Relaxed structures from a DFT study of these cases:
- an O vacancy with added H near the interface of amorphous HfO2 on amorphous InGa3Zn2O8
- an O vacancy near the interface of amorphous HfO2 on amorphous InGa3Zn2O8

They can include metastable forms and reference structures, such as a clean host or a free molecule. Learned potentials proposed many of the starting structures, and made any amorphous part.

A periodic cell (Ga30HHf40In10O159Zn20, charge +3), relaxed in r2SCAN:
260
Lattice="11 0 0 0 11 0 0 0 25.96" pbc="T T T"
O 6.345 8.415 0.016
Ga 0.887 4.962 0.171
O 0.425 1.28 0.377
Zn 4.26 2.479 0.489
Ga 1.734 9.421 0.573
O 0.749 7.883 0.673
O 3.678 9.496 0.705
O 10.212 5.882 1.015
O 4.318 6.473 1.02
In 9.636 2.449 1.097
O 7.562 10.128 1.389
Zn 6.911 1.013 1.499
O 7.062 5.808 1.74
O 1.782 5.409 1.769
Zn 7.036 7.903 1.757
O 5.729 2.575 1.891
In 9.622 9.967 1.883
O 0.941 10.338 1.985
Ga 1.246 1.262 2.143
O 2.997 1.978 2.063
Ga 0.538 6.775 2.246
O 8.998 7.868 2.262
Ga 4.507 9.707 2.339
O 0.445 2.99 2.435
Ga 8.861 5.608 2.449
O 8.699 3.725 2.516
O 9.338 0.949 2.663
Zn 2.484 3.769 2.67
Zn 6.025 4.386 2.688
In 3.457 6.624 2.825
O 5.616 0.103 2.922
O 1.761 7.923 3.051
O 5.175 8.111 3.056
Zn 4.538 1.864 3.311
O 4.171 4.65 3.47
O 10.595 5.833 3.594
O 3.252 10.071 3.667
Ga 1.319 9.612 3.816
Ga 0.104 4.072 3.914
O 10.318 9.608 4.002
O 1.169 0.716 4.12
Zn 8.217 2.75 4.112
O 8.135 6.095 4.202
H 3.533 10.813 4.217
Ga 6.785 10.716 4.306
In 9.176 7.877 4.466
O 7.266 8.979 4.624
In 10.107 0.682 4.688
O 6.593 3.657 4.713
O 1.805 3.877 4.657
Ga 5.702 8.005 4.825
O 3.087 6.526 4.97
O 7.995 0.914 5.089
O 3.895 2.02 5.078
O 10.044 3.026 5.058
Ga 3.35 4.729 5.26
Ga 7.227 5.205 5.488
O 1.532 9.136 5.62
O 5.861 6.414 5.657
O 5.712 0.034 5.778
In 2.059 1.463 5.891
Zn 5.269 2.874 6.106
Ga 2.658 7.826 6.139
O 4.501 8.53 6.287
O 9.7 7.885 6.469
O 10.888 0.338 6.638
Ga 10.514 3.436 6.843
Zn 10.998 9.287 6.798
Ga 7.143 0.579 6.934
O 4.192 4.39 6.868
Ga 4.636 10.225 7.046
O 1.206 2.782 7.23
O 7.968 5.093 7.171
O 10.59 5.204 7.231
O 3.009 0.028 7.289
Zn 5.624 7.058 7.426
O 6.422 2.193 7.472
Ga 9.147 6.548 7.612
O 9.322 2.398 7.768
O 2.026 7.376 7.787
O 8.458 10.593 7.795
Ga 9.937 0.668 8.246
O 7.396 7.519 8.236
O 5.989 10.454 8.28
Zn 0.915 5.843 8.386
In 7.752 3.51 8.642
O 0.429 9.743 8.698
Ga 4.212 4.575 8.822
Ga 2.214 10.31 8.829
O 4.553 6.564 8.916
Ga 7.529 9.287 8.883
Zn 1.75 2.58 9.002
Zn 5.447 1.539 9.151
O 3.788 2.774 9.152
O 10.208 6.844 9.243
O 3.559 9.161 9.434
O 6.057 4.535 9.538
Ga 2.879 7.347 9.479
O 2.389 5.392 9.629
O 1.95 0.724 9.927
O 7.179 1.954 10.046
O 9.9 0.902 10.096
Ga 10.761 8.645 10.067
In 6.346 6.562 10.199
O 8.967 9.216 10.186
O 6.418 8.83 10.438
O 8.861 4.127 10.456
O 1.416 7.825 10.641
O 4.827 0.596 10.696
O 1.114 3.067 10.73
Ga 9.554 5.836 10.724
Ga 4.826 9.79 10.742
Ga 8.292 0.858 11.04
Zn 0.52 0.397 11.151
In 3.318 1.918 11.196
O 8.129 6.808 11.237
Ga 1.843 4.699 11.427
Zn 7.202 3.423 11.482
O 3.567 3.957 11.665
O 0.005 5.291 11.69
Ga 7.955 8.734 11.75
O 5.079 6.644 11.854
O 0.114 9.56 11.902
In 10.24 3.111 12.016
O 7.722 10.601 12.258
O 4.48 9.268 12.426
O 8.292 2.061 12.507
Ga 4.717 5.022 12.529
Ga 1.148 7.995 12.537
O 10.928 1.25 12.798
O 2.744 0.876 12.887
O 6.264 4.12 12.916
O 2.15 6.289 12.877
Zn 5.694 7.968 13.229
O 1.309 3.674 13.277
O 10.594 7.343 13.424
O 7.599 8.17 13.466
Zn 10.334 10.401 13.467
Zn 3.456 10.206 13.639
O 9.725 4.188 13.812
Hf 0.294 5.476 13.886
Hf 7.43 0.795 14.11
Hf 1.496 1.884 14.094
O 2.093 8.587 14.114
O 4.381 5.203 14.392
Zn 8.875 7.243 14.6
O 5.721 2.017 14.713
Hf 3.197 6.846 14.733
O 8.948 10.665 14.788
Hf 5.91 4.018 14.979
O 4.924 7.908 15.006
O 0.575 10.919 15.084
O 6.134 10.611 15.262
O 8.423 2.113 15.382
O 1.714 5.555 15.421
O 2.945 2.327 15.491
O 7.505 5.061 15.516
O 3.324 10.552 15.518
O 0.184 2.407 15.629
O 10.162 5.903 15.652
Hf 9.325 3.98 15.853
Hf 9.948 0.871 16.141
Hf 4.639 0.953 16.121
Hf 1.558 9.444 16.07
O 7.907 7.671 16.317
Hf 6.192 8.87 16.422
O 2.65 7.615 16.596
O 10.983 8.123 16.712
O 5.542 4.083 16.974
Hf 1.873 3.064 17.1
Hf 0.766 6.238 17.132
O 0.057 4.152 17.187
O 10.14 10.409 17.539
O 6.063 1.314 17.591
Hf 7.026 5.784 17.598
O 5.475 7.305 17.604
O 8.536 4.361 17.722
Hf 9.186 8.512 17.796
O 2.266 9.946 17.829
O 4.955 9.882 17.826
O 9.552 1.904 17.937
O 3.613 2.023 17.876
O 7.523 9.716 17.877
O 2.272 4.876 18.091
O 1.133 1.664 18.295
Hf 3.658 8.228 18.349
Hf 5.388 2.967 18.695
O 8.298 6.88 18.778
Hf 10.1 3.696 18.979
O 10.814 5.789 18.99
O 1.654 7.532 19.006
Hf 2.711 0.487 19.142
Hf 6.482 0.015 19.173
Hf 10.139 0.472 19.284
O 6.192 4.943 19.308
O 3.81 6.609 19.628
O 10.162 8.436 19.607
O 6.94 2.183 19.834
O 4.67 0.912 19.898
Hf 1.881 5.653 19.98
O 0.869 10.726 19.994
O 3.319 9.448 20.087
O 8.403 10.863 20.107
O 0.892 3.924 20.316
O 8.879 4.528 20.348
O 10.116 2.097 20.534
O 4.417 3.58 20.488
Hf 9.492 6.534 20.489
Hf 1.008 8.813 20.506
Hf 4.962 5.579 20.84
O 2.391 1.549 20.869
O 6.172 9.944 21.031
Hf 7.528 3.372 21.342
O 0.509 6.73 21.329
O 8.148 7.797 21.397
Hf 0.76 2.416 21.627
Hf 4.246 1.89 21.707
Hf 4.416 9.124 21.846
O 5.416 7.33 21.866
Hf 8.169 9.747 21.852
O 10.342 9.692 21.928
O 3.001 5.526 21.971
O 6.515 4.96 22.092
O 2.268 8.509 22.169
O 6.105 2.212 22.546
O 9.077 5.76 22.523
O 4.005 0.057 22.671
O 8.539 2.906 23.015
O 3.079 2.956 23.031
Hf 7.259 6.793 22.996
Hf 1.541 6.918 23.134
O 0.332 3.572 23.198
O 0.634 1.008 23.285
O 7.227 8.806 23.539
O 8.689 10.839 23.582
Hf 10.727 10.246 23.798
O 0.087 8.208 23.896
O 4.311 8.879 23.928
Hf 9.61 4.446 23.959
Hf 3.78 4.55 24.034
Hf 6.974 2.36 24.428
O 5.667 6.031 24.407
O 2.998 6.445 24.449
O 0.24 5.872 24.57
Hf 3.828 10.725 24.625
Hf 1.279 2.261 24.782
O 8.397 6.548 24.817
O 1.747 10.095 24.844
O 5.845 0.349 25.012
O 5.247 3.401 24.984
O 8.009 3.927 25.218
Hf 7.473 10.053 25.21
O 3.073 1.425 25.331
O 2.375 4 25.392
Hf 4.649 7.469 25.371
Hf 10.086 7.43 25.477
O 10.71 3.562 25.621
O 9.592 9.482 25.645
Zn 6.965 5.426 25.816
O 8.088 1.342 25.89

A periodic cell (Ga30HHf40In10O159Zn20, charge +3), relaxed in r2SCAN:
260
Lattice="11 0 0 0 11 0 0 0 25.96" pbc="T T T"
Ga 0.925 4.934 0.211
O 0.429 1.256 0.358
Ga 1.775 9.396 0.546
Zn 4.318 2.302 0.628
O 0.781 7.867 0.663
O 3.718 9.43 0.654
O 10.264 5.857 0.991
O 4.285 6.412 0.966
In 9.647 2.487 1.075
O 7.633 9.964 1.389
Zn 7.2 0.875 1.655
O 1.793 5.38 1.825
O 7.095 5.801 1.757
Zn 7.073 7.904 1.76
O 5.941 2.584 1.948
In 9.7 9.899 1.86
O 0.952 10.327 1.949
Ga 1.262 1.247 2.104
O 3.069 1.894 2.152
Ga 0.548 6.771 2.253
O 9.054 7.797 2.297
Ga 4.49 9.654 2.331
O 0.469 2.952 2.402
Ga 8.9 5.653 2.476
O 9.209 0.931 2.603
O 8.805 3.757 2.56
H 5.554 2.195 2.743
Zn 2.561 3.716 2.728
Zn 6.031 4.498 2.788
In 3.452 6.603 2.802
O 5.662 0.097 2.873
O 1.776 7.917 3.046
O 5.204 8.062 3.022
O 4.196 4.667 3.481
O 10.592 5.84 3.593
O 3.285 10.155 3.591
Zn 3.853 0.981 3.767
Ga 1.44 9.643 3.788
Ga 0.09 4.065 3.859
O 10.334 9.624 3.974
O 1.158 0.734 4.102
Zn 8.229 2.796 4.14
O 8.134 6.114 4.235
Ga 6.765 10.724 4.32
In 9.18 7.904 4.485
In 10.09 0.673 4.642
O 1.776 3.966 4.611
O 6.596 3.679 4.723
O 7.245 8.994 4.655
Ga 5.69 7.991 4.804
O 10.06 3.015 5.043
O 3.12 6.543 4.971
O 7.997 0.92 5.09
O 3.709 2.129 5.231
Ga 3.323 4.729 5.276
Ga 7.226 5.225 5.52
O 1.558 9.17 5.604
O 5.657 0.151 5.735
O 5.858 6.423 5.67
In 1.93 1.352 6.026
Zn 5.234 2.884 6.089
Ga 2.67 7.843 6.126
O 4.513 8.556 6.266
O 9.71 7.923 6.479
O 10.909 0.366 6.62
Ga 10.496 3.475 6.827
Zn 0.039 9.291 6.802
Ga 7.137 0.618 6.926
O 4.202 4.436 6.874
Ga 4.628 10.259 6.992
O 7.973 5.111 7.192
O 10.582 5.243 7.212
O 2.999 -0.001 7.341
O 1.176 2.83 7.255
Zn 5.611 7.096 7.424
O 6.409 2.229 7.46
Ga 9.142 6.58 7.614
O 9.307 2.417 7.743
O 2.024 7.415 7.78
O 8.466 10.627 7.773
Ga 9.936 0.698 8.238
O 7.396 7.545 8.218
O 6.001 10.466 8.21
Zn 0.911 5.873 8.367
In 7.745 3.528 8.642
O 0.425 9.775 8.699
Ga 4.212 4.599 8.812
O 4.547 6.585 8.913
Ga 7.528 9.314 8.854
Ga 2.221 10.304 8.89
Zn 1.736 2.628 9.019
Zn 5.426 1.577 9.13
O 3.773 2.804 9.151
O 10.204 6.87 9.238
O 6.05 4.556 9.544
Ga 2.871 7.358 9.483
O 3.559 9.159 9.479
O 2.374 5.417 9.622
O 1.938 0.752 9.937
O 7.162 1.974 10.031
O 9.891 0.94 10.086
Ga 10.747 8.671 10.061
In 6.337 6.586 10.19
O 8.957 9.252 10.166
O 8.852 4.149 10.449
O 6.414 8.858 10.41
O 1.4 7.854 10.632
O 4.81 0.614 10.656
O 1.101 3.095 10.744
Ga 9.545 5.859 10.715
Ga 4.832 9.811 10.755
Ga 8.278 0.884 11.027
Zn 0.502 0.429 11.151
In 3.317 1.941 11.197
O 8.122 6.838 11.218
Ga 1.834 4.73 11.428
Zn 7.185 3.449 11.473
O 3.556 3.983 11.658
O 10.993 5.317 11.683
Ga 7.943 8.768 11.726
O 5.067 6.679 11.843
O 0.097 9.589 11.888
In 10.226 3.132 12.007
O 7.694 10.63 12.238
O 4.51 9.32 12.447
O 8.279 2.086 12.492
Ga 4.704 5.056 12.517
Ga 1.138 8.027 12.528
O 10.919 1.278 12.8
O 2.749 0.903 12.892
O 6.244 4.142 12.905
O 2.138 6.319 12.857
Zn 5.698 7.987 13.226
O 1.303 3.704 13.284
O 10.584 7.375 13.411
O 7.598 8.202 13.44
Zn 10.33 10.419 13.465
Zn 3.451 10.229 13.651
O 9.712 4.207 13.796
Hf 0.278 5.503 13.87
Hf 7.408 0.816 14.096
Hf 1.492 1.911 14.089
O 2.085 8.623 14.099
O 4.36 5.238 14.376
Zn 8.879 7.298 14.581
O 5.7 2.037 14.701
Hf 3.186 6.889 14.719
O 8.927 10.683 14.769
Hf 5.874 4.039 14.97
O 4.914 7.941 14.992
O 0.561 10.927 15.066
O 6.119 10.64 15.258
O 8.409 2.135 15.361
O 1.696 5.603 15.394
O 2.935 2.349 15.499
O 7.47 5.082 15.504
O 3.316 10.574 15.531
O 0.19 2.396 15.637
O 10.137 5.928 15.63
Hf 9.283 4.01 15.828
Hf 9.928 0.885 16.124
Hf 4.623 0.984 16.126
Hf 1.545 9.479 16.087
O 7.907 7.721 16.278
Hf 6.191 8.895 16.407
O 2.643 7.659 16.583
O 10.973 8.141 16.689
O 5.507 4.071 16.956
Hf 1.845 3.065 17.109
Hf 0.735 6.253 17.095
O 0.024 4.163 17.153
O 10.161 10.423 17.52
O 6.048 1.326 17.601
Hf 6.987 5.8 17.597
O 5.473 7.321 17.562
O 8.5 4.364 17.698
Hf 9.175 8.531 17.771
O 4.964 9.886 17.843
O 2.242 10.01 17.844
O 9.521 1.897 17.921
O 3.586 2.025 17.893
O 7.527 9.749 17.86
O 2.247 4.878 18.049
Hf 3.65 8.252 18.338
O 1.097 1.71 18.363
Hf 5.375 2.982 18.697
O 8.277 6.903 18.742
Hf 10.062 3.699 18.944
O 10.777 5.812 18.941
O 1.641 7.567 18.993
Hf 6.463 0.016 19.172
Hf 2.689 0.521 19.195
Hf 10.116 0.47 19.271
O 6.139 4.969 19.277
O 3.831 6.622 19.552
O 10.142 8.473 19.585
O 4.658 0.915 19.917
O 6.918 2.196 19.859
Hf 1.833 5.672 19.927
O 3.297 9.475 20.086
O 0.846 10.779 20.062
O 8.387 10.858 20.111
O 0.813 3.936 20.297
O 8.841 4.545 20.302
O 10.015 2.107 20.523
O 4.408 3.573 20.48
Hf 9.48 6.535 20.453
Hf 0.99 8.822 20.509
Hf 4.898 5.579 20.834
O 2.4 1.621 20.948
O 6.166 9.915 21.027
O 0.454 6.77 21.291
Hf 7.572 3.355 21.36
O 8.128 7.762 21.382
Hf 0.684 2.399 21.587
Hf 4.299 1.921 21.73
O 2.862 5.607 21.748
Hf 4.403 9.107 21.832
Hf 8.167 9.718 21.843
O 5.388 7.296 21.894
O 10.33 9.662 21.928
O 6.518 4.944 22.045
O 2.28 8.481 22.152
O 9.093 5.708 22.493
O 6.156 2.2 22.601
O 4.016 0.057 22.662
O 8.594 2.893 23.042
Hf 7.28 6.731 22.974
O 3.34 3.092 23.114
Hf 1.611 6.82 23.05
O 0.405 3.552 23.184
O 0.635 0.995 23.282
O 7.268 8.743 23.539
O 8.683 10.816 23.575
Hf 10.753 10.207 23.788
O 0.149 8.17 23.86
O 4.321 8.853 23.914
Hf 9.658 4.434 23.964
Hf 3.955 4.457 24.352
O 3.104 6.353 24.351
Hf 7.066 2.268 24.469
O 5.739 5.933 24.462
O 0.333 5.831 24.556
Hf 3.866 10.699 24.607
Hf 1.305 2.227 24.789
O 8.477 6.447 24.787
O 1.765 10.097 24.828
O 5.885 0.282 24.989
O 5.398 3.281 25.238
Hf 7.502 9.986 25.198
O 8.122 3.832 25.298
Hf 4.686 7.439 25.346
O 3.111 1.395 25.354
Hf 10.164 7.389 25.422
O 2.428 3.922 25.547
O 10.77 3.538 25.602
O 9.636 9.433 25.612
Zn 7.076 5.364 25.846
O 8.141 1.236 25.916
O 6.385 8.337 25.945

A periodic cell (Ga30HHf40In10O159Zn20, charge +1), relaxed in r2SCAN:
260
Lattice="11 0 0 0 11 0 0 0 25.96" pbc="T T T"
Ga 0.899 4.856 0.183
O 0.85 1.257 0.28
O 4.604 5.601 0.663
O 3.421 8.113 0.739
O 10.353 5.86 0.919
O 0.256 8.236 0.946
Zn 4.899 1.908 1.022
Ga 1.906 9.104 0.972
In 9.729 2.474 1.099
O 7.745 9.908 1.313
Zn 7.388 0.817 1.736
O 1.879 5.54 1.657
O 7.222 5.835 1.721
Zn 7.045 7.941 1.823
In 9.802 9.745 1.908
Ga 4.688 10.015 2.04
Ga 1.476 1.307 2.126
O 3.26 1.997 2.133
O 6.364 2.663 2.106
Zn 5.762 4.552 2.076
O 1.105 10.429 2.053
O 0.639 3.008 2.312
Ga 0.558 6.792 2.267
In 3.6 6.73 2.41
O 8.968 7.733 2.427
O 9.412 0.867 2.45
O 9.028 3.775 2.624
Ga 8.917 5.679 2.59
Zn 2.684 3.834 2.666
O 1.854 8.038 2.873
O 5.262 8.098 2.861
O 5.941 0.197 3.075
O 4.274 4.882 3.36
O 10.674 5.84 3.563
O 3.521 10.213 3.55
Zn 7.635 2.883 3.654
Zn 4.176 1.071 3.764
Ga 0.153 4.057 3.826
Ga 1.695 9.782 3.797
O 10.209 9.675 4.035
O 1.253 0.795 4.121
O 8.256 6.025 4.376
In 10.139 0.797 4.531
O 1.907 4.202 4.502
In 9.028 7.973 4.57
Ga 6.833 10.684 4.565
Ga 5.44 7.937 4.705
O 3.364 6.862 4.833
O 7.095 8.907 4.768
O 8.087 1.025 4.991
O 10.28 2.968 5.025
O 6.63 3.572 5.093
Ga 3.447 5.024 5.146
O 3.729 2.081 5.261
Ga 7.192 5.21 5.575
O 1.59 9.228 5.556
O 5.852 6.45 5.676
O 5.89 0.287 6.018
In 1.95 1.395 6.04
Ga 2.748 7.972 6.14
Zn 5.108 2.955 6.203
O 4.545 8.692 6.323
O 9.734 7.941 6.512
O 10.869 0.375 6.586
Zn 0.019 9.359 6.685
Ga 7.493 1.168 6.809
Ga 10.43 3.437 6.795
O 4.069 4.56 6.838
Ga 4.734 10.388 7.102
O 3.017 0.034 7.349
O 1.075 2.773 7.317
O 7.889 5.228 7.308
O 10.495 5.183 7.295
Zn 5.647 7.226 7.395
O 9.101 2.343 7.587
O 6.327 2.368 7.598
Ga 9.098 6.64 7.644
O 2.007 7.44 7.724
O 8.325 10.785 7.801
Ga 9.953 0.636 8.231
O 7.381 7.673 8.223
Zn 0.899 5.892 8.293
O 5.763 10.417 8.613
In 7.693 3.638 8.703
O 0.375 9.851 8.664
Ga 4.19 4.68 8.781
O 4.531 6.67 8.87
Ga 7.435 9.443 8.851
Ga 2.187 10.367 8.869
Zn 1.748 2.692 9.038
O 3.758 2.877 9.134
Zn 5.466 1.548 9.177
O 10.188 6.919 9.229
Ga 2.84 7.408 9.449
O 3.449 9.201 9.537
O 5.989 4.634 9.607
O 2.355 5.476 9.598
O 1.94 0.799 9.953
Ga 10.707 8.713 10.014
O 9.923 1.034 10.061
O 7.181 2.052 10.086
O 8.93 9.353 10.126
In 6.311 6.662 10.172
O 8.858 4.175 10.461
O 6.409 8.848 10.478
O 1.334 7.861 10.595
Ga 9.543 5.89 10.694
Ga 4.848 9.905 10.651
O 4.841 0.726 10.782
O 1.123 3.156 10.779
Ga 8.307 0.929 11.008
Zn 0.508 0.463 11.163
In 3.314 2.015 11.193
O 8.129 6.874 11.185
Ga 1.836 4.83 11.409
Zn 7.207 3.467 11.552
O 3.528 4.039 11.682
O 10.969 5.338 11.687
Ga 7.934 8.814 11.679
O 5.049 6.708 11.841
O 0.07 9.623 11.846
In 10.258 3.142 12.005
O 7.684 10.686 12.207
O 4.473 9.382 12.361
O 8.337 2.101 12.502
Ga 4.731 5.083 12.496
Ga 1.121 8.062 12.483
O 10.973 1.301 12.842
O 2.088 6.341 12.81
O 2.798 0.959 12.912
O 6.224 4.14 12.968
Zn 5.657 8.081 13.161
O 1.272 3.746 13.345
O 10.565 7.427 13.389
O 7.557 8.261 13.373
Zn 10.326 10.408 13.451
Zn 3.428 10.232 13.617
O 9.685 4.204 13.787
Hf 0.222 5.535 13.856
O 2.089 8.631 14.048
Hf 7.399 0.814 14.065
Hf 1.568 1.972 14.089
O 4.266 5.252 14.34
Zn 8.9 7.478 14.501
O 5.715 2.024 14.676
Hf 3.154 6.929 14.681
O 8.877 10.665 14.734
O 4.891 7.952 14.943
Hf 5.681 4.012 15.017
O 0.456 10.726 15.046
O 6.083 10.616 15.247
O 8.472 2.136 15.323
O 1.635 5.683 15.35
O 3.054 2.487 15.48
O 3.247 10.607 15.512
O 7.274 5.064 15.574
O 10.04 5.959 15.6
O 0.451 2.108 15.786
Hf 9.079 4.104 15.768
Hf 9.92 0.828 16.095
Hf 4.579 0.989 16.079
O 7.919 7.87 16.126
Hf 1.538 9.452 16.132
Hf 6.141 8.858 16.378
O 2.686 7.674 16.582
O 10.968 8.099 16.692
O 5.373 3.932 17.006
O 10.924 4.092 17.012
Hf 1.819 2.973 17.145
Hf 0.65 6.194 17.053
O 5.449 7.18 17.525
O 10.07 10.368 17.501
O 5.928 1.203 17.585
O 8.404 4.25 17.692
Hf 9.104 8.477 17.702
Hf 6.816 5.62 17.764
O 3.467 1.843 17.871
O 9.493 1.803 17.886
O 4.904 9.71 17.89
O 7.455 9.682 17.867
O 2.083 10.1 17.891
O 2.155 4.811 17.998
Hf 3.67 8.063 18.395
O 1.023 1.801 18.603
O 8.221 6.826 18.643
Hf 5.255 2.839 18.765
Hf 10.02 3.621 18.857
O 10.732 5.734 18.887
O 1.631 7.488 18.95
Hf 6.35 10.913 19.155
Hf 10.003 0.381 19.256
Hf 2.626 0.491 19.303
O 6.015 4.778 19.378
O 10.115 8.418 19.509
O 3.811 6.462 19.669
O 6.877 2.092 19.779
Hf 1.752 5.596 19.896
O 4.594 0.915 19.977
O 3.214 9.403 20.058
O 8.278 10.78 20.095
O 8.821 4.502 20.226
O 0.714 10.778 20.203
O 0.691 3.878 20.32
O 4.137 3.422 20.383
Hf 9.437 6.48 20.402
Hf 0.951 8.74 20.445
O 9.786 2.059 20.468
O 6.053 9.685 20.867
Hf 4.728 5.291 21.133
O 2.343 1.568 21.16
O 0.391 6.794 21.247
Hf 7.638 3.196 21.265
O 7.985 7.635 21.263
Hf 0.524 2.26 21.48
O 2.633 5.552 21.718
Hf 4.319 8.973 21.814
Hf 7.962 9.58 21.756
Hf 4.223 1.997 21.93
O 6.632 4.845 21.926
O 10.103 9.424 21.889
O 5.258 7.135 22.014
O 2.268 8.423 22.107
O 9.134 5.679 22.425
O 6.239 2.062 22.506
O 4.226 10.92 22.504
O 4.245 3.908 22.854
Hf 7.235 6.602 22.904
O 8.709 2.801 22.956
Hf 1.645 6.748 23.043
O 0.433 3.454 23.079
O 0.434 0.854 23.28
O 8.482 10.8 23.429
O 7.152 8.633 23.469
Hf 10.458 10.146 23.639
Hf 9.644 4.396 23.875
O 3.167 1.647 24.034
O 0.389 8.282 23.984
O 4.246 8.905 23.988
O 3.152 6.284 24.311
Hf 7.18 2.149 24.389
O 5.845 5.865 24.408
O 0.334 5.791 24.471
Hf 4.054 10.852 24.474
Hf 1.292 2.258 24.584
O 8.532 6.492 24.692
O 6.006 0.261 24.833
Hf 4.198 4.417 24.758
O 8.044 3.889 25.078
Hf 7.465 9.84 25.161
Hf 4.654 7.384 25.262
Hf 10.21 7.357 25.346
O 9.482 9.341 25.348
O 5.453 2.908 25.36
O 2.353 3.841 25.441
O 2.207 10.273 25.44
O 10.706 3.474 25.529
H 1.645 0.058 25.761
Zn 7.215 5.47 25.818
O 8.26 1.26 25.889
O 6.33 8.275 25.941
